Relaxed surfaces of ScTeI (Pmmn)

Miller indices refer to the conventional cell with roughly a = 4.1 Å, b = 5.8 Å, c = 8.7 Å. A slab's termination, or an adsorbate's site, needn't be the most stable one. Unless it was free, the lattice is the bulk crystal's, which may come from another functional.

A (001) slab (4 I, 4 Sc and 4 Te atoms), relaxed in r2SCAN+rVV10:
12
Lattice="4.0837 0 0 0 5.8234 0 0 0 29.6597" pbc="T T F"
I 3.063 1.456 7.423
Sc 1.021 1.456 9.47
Te 1.021 4.368 9.609
Te 3.063 1.456 11.548
Sc 3.063 4.368 11.681
I 1.021 4.368 13.723
I 3.063 1.456 15.937
Sc 1.021 1.456 17.979
Te 1.021 4.368 18.112
Te 3.063 1.456 20.051
Sc 3.063 4.368 20.19
I 1.021 4.368 22.237

A (013) slab (10 I, 10 Sc and 10 Te atoms), relaxed in r2SCAN+rVV10:
30
Lattice="4.0837 0 0 0 19.4232 0 0 0 29.4482" pbc="T T F"
I 1.021 1.695 7.547
Te 3.063 17.48 8.119
Sc 3.063 0.672 9.304
Sc 1.021 16.828 9.988
I 1.021 6.787 10.05
Te 3.063 3.232 10.799
Te 1.021 19.275 11.278
I 3.063 15.397 11.485
Sc 3.063 5.9 11.896
I 1.021 11.95 12.421
Sc 1.021 2.404 12.687
Te 3.063 8.461 13.253
Te 1.021 5.051 13.807
Sc 3.063 11.149 14.304
I 3.063 1.51 14.529
I 1.021 17.261 14.92
Sc 1.021 7.622 15.144
Te 3.063 13.72 15.641
Te 1.021 10.31 16.195
Sc 3.063 16.367 16.761
I 3.063 6.821 17.027
Sc 1.021 12.871 17.552
I 1.021 3.374 17.963
Te 3.063 18.919 18.17
Te 1.021 15.539 18.649
I 3.063 11.984 19.398
Sc 3.063 1.943 19.46
Sc 1.021 18.099 20.144
Te 1.021 1.291 21.329
I 3.063 17.076 21.901
